Relaxed surfaces of OSn (P4/nmm)

Miller indices refer to the conventional cell with roughly a = 3.8 Å, c = 4.8 Å. A slab's termination, or an adsorbate's site, needn't be the most stable one. Unless it was free, the lattice is the bulk crystal's, which may come from another functional.

A (001) slab (6 O and 6 Sn atoms), relaxed in r2SCAN+rVV10:
12
Lattice="3.7941 0 0 0 3.7941 0 0 0 26.1064" pbc="T T F"
Sn 1.897 0 7.121
O 0 0 8.279
O 1.897 1.897 8.279
Sn 0 1.897 9.43
Sn 1.897 0 11.908
O 0 0 13.053
O 1.897 1.897 13.053
Sn 0 1.897 14.199
Sn 1.897 0 16.676
O 0 0 17.828
O 1.897 1.897 17.828
Sn 0 1.897 18.985
